Relaxed structures from a DFT study of Ta(HBr)(NH2)Br3 adsorbed on N-terminated ε-TaN(10-11)

They can include metastable forms and reference structures, such as a clean host or a free molecule. Learned potentials proposed many of the starting structures, and made any amorphous part.

A slab (Br4H3N49Ta49), relaxed in rev-vdW-DF2 with the first 56 atoms held:
105
Lattice="10.7408 0 0 0 10.4199 0 0 0 27.5" pbc="T T F"
N 3.712 1.023 6
N 9.083 3.628 6
N 3.712 6.233 6
N 9.083 8.838 6
Ta 5.541 0 6.553
Ta 0.17 2.605 6.553
Ta 5.541 5.21 6.553
Ta 0.17 7.815 6.553
Ta 2.224 0 6.961
N 7.594 0.559 6.961
Ta 7.594 2.605 6.961
N 2.224 3.164 6.961
Ta 2.224 5.21 6.961
N 7.594 5.769 6.961
Ta 7.594 7.815 6.961
N 2.224 8.374 6.961
Ta 9.648 0 7.369
Ta 4.277 2.605 7.369
Ta 9.648 5.21 7.369
Ta 4.277 7.815 7.369
N 0.735 1.023 7.922
N 6.106 3.628 7.922
N 0.735 6.233 7.922
N 6.106 8.838 7.922
N 5.292 1.023 8.447
N 10.662 3.628 8.447
N 5.292 6.233 8.447
N 10.662 8.838 8.447
Ta 7.12 0 9
Ta 1.75 2.605 9
Ta 7.12 5.21 9
Ta 1.75 7.815 9
Ta 3.803 0 9.408
N 9.174 0.559 9.408
Ta 9.174 2.605 9.408
N 3.803 3.164 9.408
Ta 3.803 5.21 9.408
N 9.174 5.769 9.408
Ta 9.174 7.815 9.408
N 3.803 8.374 9.408
Ta 0.486 0 9.816
Ta 5.857 2.605 9.816
Ta 0.486 5.21 9.816
Ta 5.857 7.815 9.816
N 2.315 1.023 10.369
N 7.685 3.628 10.369
N 2.315 6.233 10.369
N 7.685 8.838 10.369
N 6.872 1.023 10.894
N 1.501 3.628 10.894
N 6.872 6.233 10.894
N 1.501 8.838 10.894
Ta 8.7 0 11.447
Ta 3.33 2.605 11.447
Ta 8.7 5.21 11.447
Ta 3.33 7.815 11.447
N 0.016 0.574 11.812
Ta 5.394 10.412 11.849
Ta 0.011 2.606 11.851
N 5.391 3.157 11.856
Ta 5.391 5.199 11.852
N 0.012 5.763 11.861
Ta 0.017 7.809 11.868
N 5.383 8.375 11.862
Ta 2.073 10.41 12.242
Ta 7.457 2.608 12.292
Ta 2.07 5.213 12.261
Ta 7.44 7.81 12.274
N 3.911 1.015 12.789
N 9.263 3.624 12.822
N 3.903 6.233 12.789
N 9.258 8.839 12.801
N 8.386 0.974 13.341
N 3.049 3.611 13.333
N 8.421 6.189 13.371
N 3.034 8.802 13.351
Ta 10.334 0.017 13.848
Ta 4.998 2.609 13.937
Ta 10.374 5.183 13.925
Ta 4.968 7.839 13.927
N 1.617 0.576 14.229
Ta 1.515 2.581 14.247
N 7.013 3.203 14.333
Ta 6.843 5.206 14.268
N 1.631 5.834 14.309
Ta 1.456 7.846 14.282
N 6.988 8.373 14.307
Ta 6.942 10.382 14.463
Ta 3.685 0.059 14.617
Ta 3.716 5.252 14.591
Ta 9.109 2.479 14.73
Ta 9.058 7.83 14.662
N 5.299 1.012 15.145
N 0.044 3.551 15.128
N 5.351 6.192 15.16
N 10.727 8.93 15.242
Ta 9.56 10.187 16.571
N 9.112 1.942 16.822
Br 6.965 10.152 17.184
H 9.849 2.459 17.319
Br 9.047 7.576 17.293
Br 1.211 0.412 17.419
H 8.239 2.042 17.351
Br 9.548 0.013 19.656
H 8.191 10.1 20.026

A slab (Br4H3N49Ta49), relaxed in rev-vdW-DF2 with the first 56 atoms held:
105
Lattice="10.7408 0 0 0 10.4199 0 0 0 27.5" pbc="T T F"
N 3.712 1.023 6
N 9.083 3.628 6
N 3.712 6.233 6
N 9.083 8.838 6
Ta 5.541 0 6.553
Ta 0.17 2.605 6.553
Ta 5.541 5.21 6.553
Ta 0.17 7.815 6.553
Ta 2.224 0 6.961
N 7.594 0.559 6.961
Ta 7.594 2.605 6.961
N 2.224 3.164 6.961
Ta 2.224 5.21 6.961
N 7.594 5.769 6.961
Ta 7.594 7.815 6.961
N 2.224 8.374 6.961
Ta 9.648 0 7.369
Ta 4.277 2.605 7.369
Ta 9.648 5.21 7.369
Ta 4.277 7.815 7.369
N 0.735 1.023 7.922
N 6.106 3.628 7.922
N 0.735 6.233 7.922
N 6.106 8.838 7.922
N 5.292 1.023 8.447
N 10.662 3.628 8.447
N 5.292 6.233 8.447
N 10.662 8.838 8.447
Ta 7.12 0 9
Ta 1.75 2.605 9
Ta 7.12 5.21 9
Ta 1.75 7.815 9
Ta 3.803 0 9.408
N 9.174 0.559 9.408
Ta 9.174 2.605 9.408
N 3.803 3.164 9.408
Ta 3.803 5.21 9.408
N 9.174 5.769 9.408
Ta 9.174 7.815 9.408
N 3.803 8.374 9.408
Ta 0.486 0 9.816
Ta 5.857 2.605 9.816
Ta 0.486 5.21 9.816
Ta 5.857 7.815 9.816
N 2.315 1.023 10.369
N 7.685 3.628 10.369
N 2.315 6.233 10.369
N 7.685 8.838 10.369
N 6.872 1.023 10.894
N 1.501 3.628 10.894
N 6.872 6.233 10.894
N 1.501 8.838 10.894
Ta 8.7 0 11.447
Ta 3.33 2.605 11.447
Ta 8.7 5.21 11.447
Ta 3.33 7.815 11.447
N 5.386 3.179 11.82
Ta 0.019 7.804 11.847
N 0.012 0.552 11.857
Ta 0.024 2.592 11.854
Ta 5.384 5.21 11.864
N 0.016 5.763 11.863
N 5.382 8.367 11.862
Ta 5.394 10.409 11.862
Ta 7.445 2.598 12.24
Ta 2.072 -0.001 12.272
Ta 2.071 5.214 12.277
Ta 7.437 7.804 12.261
N 3.904 1.028 12.811
N 9.28 3.622 12.792
N 3.889 6.239 12.819
N 9.27 8.829 12.789
N 8.418 0.99 13.338
N 8.402 6.201 13.338
N 3.04 3.596 13.365
N 3.051 8.829 13.376
Ta 10.325 0.016 13.93
Ta 4.974 2.615 13.864
Ta 10.345 5.229 13.943
Ta 4.983 7.805 13.94
N 7.001 3.169 14.22
N 1.598 0.598 14.296
Ta 1.476 2.597 14.305
Ta 6.892 5.181 14.318
N 1.606 5.828 14.286
Ta 1.479 7.823 14.264
N 6.997 8.377 14.313
Ta 6.9 10.38 14.264
Ta 9.06 2.65 14.608
Ta 9.084 7.849 14.598
Ta 3.664 0.038 14.668
Ta 3.728 5.184 14.658
N 5.479 1.05 15.224
N 10.692 3.593 15.16
N 5.371 6.173 15.156
N 10.732 8.801 15.158
Ta 4.675 2.126 16.684
N 3.258 0.471 16.772
Br 2.731 4.003 16.808
H 2.268 0.666 16.954
Br 6.679 3.682 17.264
H 3.559 10.175 17.445
Br 6.175 0.213 18.1
H 5.162 1.197 19.232
Br 4.051 2.351 19.49

A slab (Br4H3N49Ta49), relaxed in rev-vdW-DF2 with the first 56 atoms held:
105
Lattice="10.7408 0 0 0 10.4199 0 0 0 27.5" pbc="T T F"
N 3.712 1.023 6
N 9.083 3.628 6
N 3.712 6.233 6
N 9.083 8.838 6
Ta 5.541 0 6.553
Ta 0.17 2.605 6.553
Ta 5.541 5.21 6.553
Ta 0.17 7.815 6.553
Ta 2.224 0 6.961
N 7.594 0.559 6.961
Ta 7.594 2.605 6.961
N 2.224 3.164 6.961
Ta 2.224 5.21 6.961
N 7.594 5.769 6.961
Ta 7.594 7.815 6.961
N 2.224 8.374 6.961
Ta 9.648 0 7.369
Ta 4.277 2.605 7.369
Ta 9.648 5.21 7.369
Ta 4.277 7.815 7.369
N 0.735 1.023 7.922
N 6.106 3.628 7.922
N 0.735 6.233 7.922
N 6.106 8.838 7.922
N 5.292 1.023 8.447
N 10.662 3.628 8.447
N 5.292 6.233 8.447
N 10.662 8.838 8.447
Ta 7.12 0 9
Ta 1.75 2.605 9
Ta 7.12 5.21 9
Ta 1.75 7.815 9
Ta 3.803 0 9.408
N 9.174 0.559 9.408
Ta 9.174 2.605 9.408
N 3.803 3.164 9.408
Ta 3.803 5.21 9.408
N 9.174 5.769 9.408
Ta 9.174 7.815 9.408
N 3.803 8.374 9.408
Ta 0.486 0 9.816
Ta 5.857 2.605 9.816
Ta 0.486 5.21 9.816
Ta 5.857 7.815 9.816
N 2.315 1.023 10.369
N 7.685 3.628 10.369
N 2.315 6.233 10.369
N 7.685 8.838 10.369
N 6.872 1.023 10.894
N 1.501 3.628 10.894
N 6.872 6.233 10.894
N 1.501 8.838 10.894
Ta 8.7 0 11.447
Ta 3.33 2.605 11.447
Ta 8.7 5.21 11.447
Ta 3.33 7.815 11.447
N 0.013 0.57 11.825
Ta 0.014 2.601 11.85
Ta 5.392 5.199 11.849
N 5.391 3.156 11.855
N 0.014 5.764 11.856
Ta 0.017 7.81 11.865
N 5.382 8.376 11.86
Ta 5.393 10.411 11.851
Ta 7.453 2.606 12.286
Ta 2.074 5.212 12.256
Ta 7.442 7.815 12.269
Ta 2.065 10.411 12.251
N 3.907 1.014 12.794
N 9.266 3.619 12.825
N 3.906 6.232 12.785
N 9.263 8.847 12.807
N 3.053 3.612 13.328
N 8.423 6.196 13.347
N 8.384 0.979 13.364
N 3.034 8.802 13.354
Ta 10.321 0.02 13.877
Ta 4.998 2.609 13.937
Ta 10.375 5.2 13.921
Ta 4.968 7.834 13.924
N 1.61 0.577 14.247
Ta 1.519 2.585 14.24
N 7.005 3.212 14.312
Ta 6.849 5.211 14.267
N 1.639 5.827 14.302
Ta 1.459 7.831 14.274
N 6.988 8.357 14.3
Ta 6.932 10.369 14.464
Ta 3.69 0.058 14.618
Ta 3.719 5.25 14.589
Ta 9.061 7.78 14.647
Ta 9.103 2.547 14.708
N 5.309 1.009 15.148
N 0.056 3.569 15.105
N 5.357 6.188 15.16
N 0.005 8.892 15.277
Ta 9.557 10.004 16.613
N 9.017 7.914 16.81
H 9.804 7.329 17.122
Br 6.922 9.939 17.153
Br 8.945 2.197 17.286
Br 1.28 0.304 17.431
H 8.186 7.671 17.353
H 0.199 10.286 19.131
Br 9.572 9.822 19.582

A slab (Br4H3N49Ta49), relaxed in rev-vdW-DF2 with the first 56 atoms held:
105
Lattice="10.7408 0 0 0 10.4199 0 0 0 27.5" pbc="T T F"
N 3.712 1.023 6
N 9.083 3.628 6
N 3.712 6.233 6
N 9.083 8.838 6
Ta 5.541 0 6.553
Ta 0.17 2.605 6.553
Ta 5.541 5.21 6.553
Ta 0.17 7.815 6.553
Ta 2.224 0 6.961
N 7.594 0.559 6.961
Ta 7.594 2.605 6.961
N 2.224 3.164 6.961
Ta 2.224 5.21 6.961
N 7.594 5.769 6.961
Ta 7.594 7.815 6.961
N 2.224 8.374 6.961
Ta 9.648 0 7.369
Ta 4.277 2.605 7.369
Ta 9.648 5.21 7.369
Ta 4.277 7.815 7.369
N 0.735 1.023 7.922
N 6.106 3.628 7.922
N 0.735 6.233 7.922
N 6.106 8.838 7.922
N 5.292 1.023 8.447
N 10.662 3.628 8.447
N 5.292 6.233 8.447
N 10.662 8.838 8.447
Ta 7.12 0 9
Ta 1.75 2.605 9
Ta 7.12 5.21 9
Ta 1.75 7.815 9
Ta 3.803 0 9.408
N 9.174 0.559 9.408
Ta 9.174 2.605 9.408
N 3.803 3.164 9.408
Ta 3.803 5.21 9.408
N 9.174 5.769 9.408
Ta 9.174 7.815 9.408
N 3.803 8.374 9.408
Ta 0.486 0 9.816
Ta 5.857 2.605 9.816
Ta 0.486 5.21 9.816
Ta 5.857 7.815 9.816
N 2.315 1.023 10.369
N 7.685 3.628 10.369
N 2.315 6.233 10.369
N 7.685 8.838 10.369
N 6.872 1.023 10.894
N 1.501 3.628 10.894
N 6.872 6.233 10.894
N 1.501 8.838 10.894
Ta 8.7 0 11.447
Ta 3.33 2.605 11.447
Ta 8.7 5.21 11.447
Ta 3.33 7.815 11.447
N 0.009 0.56 11.842
Ta 0.002 2.606 11.832
N 0.018 5.771 11.848
Ta 0.011 7.814 11.845
N 5.394 3.161 11.851
Ta 5.379 5.205 11.856
N 5.376 8.362 11.863
Ta 5.393 10.403 11.856
Ta 2.09 10.4 12.244
Ta 7.462 2.61 12.284
Ta 2.082 5.219 12.269
Ta 7.423 7.812 12.267
N 3.91 1.015 12.802
N 9.278 3.64 12.818
N 3.89 6.234 12.812
N 9.262 8.842 12.798
N 3.068 3.602 13.331
N 8.384 6.213 13.334
N 8.434 1.006 13.386
N 3.059 8.818 13.36
Ta 10.366 0.006 13.917
Ta 5.013 2.604 13.911
Ta 10.329 5.295 13.892
Ta 4.958 7.79 13.947
N 1.616 0.546 14.207
Ta 1.507 2.553 14.197
N 7.022 3.2 14.32
Ta 6.823 5.203 14.271
N 1.6 5.839 14.273
Ta 1.484 7.835 14.255
N 6.975 8.386 14.326
Ta 6.843 10.401 14.266
Ta 9.086 7.846 14.598
Ta 3.67 0.062 14.672
Ta 9.119 2.61 14.696
Ta 3.632 5.131 14.728
N 5.375 0.984 15.147
N 0.059 3.735 15.151
N 5.319 6.14 15.162
N 10.722 8.803 15.153
Ta 1.161 3.396 16.768
N 2.904 4.708 16.782
Br 2.56 1.132 17.123
H 3.686 4.19 17.211
Br 9.349 2.213 17.31
H 2.757 5.543 17.366
Br 10.717 5.686 17.655
H 0.663 4.66 19.119
Br 1.445 3.381 19.623
